Relaxed surfaces of NbTlSe3 (P212121)

Miller indices refer to the conventional cell with roughly a = 9.6 Å, b = 3.6 Å, c = 14.8 Å. A slab's termination, or an adsorbate's site, needn't be the most stable one. Unless it was free, the lattice is the bulk crystal's, which may come from another functional.

A (001) slab (4 Nb, 12 Se and 4 Tl atoms), relaxed in r2SCAN+rVV10:
20
Lattice="3.6254 0 0 0 9.5542 0 0 0 28.713" pbc="T T F"
Se 2.709 7.052 7.335
Tl 0.917 4.72 8.317
Se 0.927 0.283 9.136
Nb 2.637 8.006 9.487
Se 2.726 3.037 10.665
Se 0.918 6.531 10.654
Nb 0.773 1.511 11.732
Se 2.732 9.24 12.153
Tl 2.72 4.961 13.217
Se 0.883 2.429 13.929
Se 0.93 7.206 14.784
Tl 2.718 0.184 15.496
Se 2.706 4.463 16.56
Nb 1.04 6.288 16.981
Se 2.712 7.814 18.048
Se 0.894 1.754 18.059
Nb 2.801 3.229 19.226
Se 0.886 5.06 19.577
Tl 0.896 9.497 20.396
Se 2.729 2.275 21.378

A (001) slab (4 Nb, 12 Se and 4 Tl atoms), relaxed in r2SCAN+rVV10:
20
Lattice="3.6254 0 0 0 9.5542 0 0 0 29.5719" pbc="T T F"
Se 2.715 2.937 7.386
Nb 0.895 1.558 8.608
Se 2.713 9.314 8.765
Tl 2.701 4.914 9.864
Se 0.894 2.529 10.761
Se 0.916 7.196 11.478
Tl 2.706 0.161 12.196
Se 2.688 4.499 13.3
Nb 1.01 6.337 13.693
Se 0.886 1.71 14.801
Se 2.699 7.844 14.771
Nb 2.823 3.217 15.879
Se 0.876 5.055 16.272
Tl 0.894 9.393 17.376
Se 2.729 2.358 18.094
Se 2.706 7.026 18.811
Tl 0.889 4.64 19.708
Se 0.9 0.241 20.807
Nb 2.708 7.996 20.964
Se 0.903 6.617 22.186

A (102) slab (8 Nb, 24 Se and 8 Tl atoms), relaxed in r2SCAN+rVV10:
40
Lattice="3.6254 0 0 0 24.1548 0 0 0 24.8897" pbc="T T F"
Se 0.93 8.151 7.545
Se 2.716 17.86 7.499
Tl 0.891 23.859 7.714
Se 2.672 11.202 8.125
Se 2.727 2.228 8.312
Se 0.839 14.457 8.347
Nb 0.906 19.313 8.504
Se 2.716 21.198 8.45
Tl 0.905 5.274 8.591
Nb 2.962 8.722 9.327
Nb 0.762 12.442 9.542
Tl 2.687 15.868 10.482
Nb 2.784 1.684 10.616
Se 2.765 6.628 10.574
Se 0.882 23.972 10.673
Se 0.907 18.719 10.766
Se 0.939 9.837 10.851
Se 2.678 12.931 11.343
Se 0.878 3.37 11.399
Tl 2.708 21.186 11.738
Tl 0.895 7.488 13.152
Se 2.691 1.149 13.49
Se 0.865 15.743 13.546
Se 2.752 18.837 14.038
Se 2.719 9.955 14.123
Se 2.694 4.702 14.217
Nb 0.971 2.835 14.274
Se 0.953 22.046 14.316
Tl 0.874 12.806 14.408
Nb 2.574 16.232 15.348
Nb 1.149 19.952 15.563
Tl 2.717 23.4 16.299
Se 0.904 7.476 16.439
Nb 2.719 9.361 16.385
Se 2.651 14.216 16.542
Se 0.914 2.291 16.578
Se 0.86 17.472 16.765
Tl 2.703 4.815 17.175
Se 2.743 20.523 17.345
Se 0.903 10.814 17.39

A (101) slab (8 Nb, 24 Se and 8 Tl atoms), relaxed in r2SCAN+rVV10:
40
Lattice="3.6254 0 0 0 17.5955 0 0 0 33.9487" pbc="T T F"
Tl 0.876 2.395 7.842
Se 2.647 4.387 9.094
Se 0.943 10.267 10.341
Tl 0.924 7.199 10.367
Se 0.875 1.265 10.528
Nb 2.485 3.056 11.12
Se 2.69 12.963 11.879
Nb 2.975 10.214 12.215
Se 0.868 4.483 12.345
Se 2.775 7.827 12.684
Se 0.867 15.963 13.193
Se 2.75 1.7 13.562
Nb 0.781 13.659 13.623
Se 0.954 10.767 14.017
Nb 1.026 3.044 14.876
Tl 0.921 7.701 15.41
Se 2.745 4.776 15.517
Se 2.698 13.522 15.488
Tl 2.709 16.58 15.705
Se 0.961 1.68 16.795
Se 2.774 9.712 17.154
Tl 0.896 12.408 18.244
Se 0.932 6.616 18.432
Tl 2.734 3.691 18.539
Se 0.885 15.466 18.461
Nb 2.838 8.348 19.072
Se 2.767 0.624 19.931
Nb 2.594 15.328 20.326
Se 0.938 9.692 20.387
Se 2.68 13.024 20.755
Se 0.962 3.565 21.265
Se 2.68 6.909 21.604
Nb 1.163 1.178 21.734
Se 0.877 16.025 22.07
Nb 0.672 8.336 22.828
Se 2.687 10.127 23.421
Se 2.756 1.125 23.608
Tl 2.737 4.193 23.582
Se 0.834 7.005 24.855
Tl 2.688 8.996 26.107

A (100) slab (8 Nb, 24 Se and 8 Tl atoms), relaxed in r2SCAN+rVV10:
40
Lattice="3.6254 0 0 0 14.7756 0 0 0 39.13" pbc="T T F"
Tl 0.872 6.093 7.768
Se 0.86 3.63 9.339
Se 2.641 7.008 9.917
Nb 2.458 4.759 10.858
Se 2.732 2.252 12.058
Tl 0.895 8.625 12.426
Se 0.846 5.248 12.661
Nb 0.978 2.556 13.908
Se 0.892 11.184 14.142
Se 2.734 7.847 14.728
Se 0.934 0.381 14.753
Se 2.724 3.668 15.399
Nb 2.884 10.078 15.637
Se 2.676 12.58 16.939
Tl 0.911 6.163 16.953
Tl 2.718 1.153 17.256
Se 0.88 9.583 17.465
Nb 0.969 12.161 18.773
Se 0.938 3.663 18.878
Se 2.718 6.968 19.471
Se 0.908 14.355 19.659
Se 2.688 11.051 20.252
Nb 2.656 4.774 20.357
Se 2.745 2.195 21.665
Tl 0.907 8.541 21.874
Se 0.949 5.192 22.191
Tl 2.715 13.55 22.177
Nb 0.741 2.691 23.493
Se 0.902 11.056 23.731
Se 0.891 0.459 24.402
Se 2.692 7.768 24.377
Se 2.733 3.796 24.988
Nb 2.647 9.944 25.222
Se 2.78 12.635 26.469
Tl 2.73 1.237 26.704
Se 0.893 9.639 27.072
Nb 1.167 12.146 28.272
Se 0.984 14.395 29.212
Se 2.765 11.018 29.791
Tl 2.753 13.481 31.362
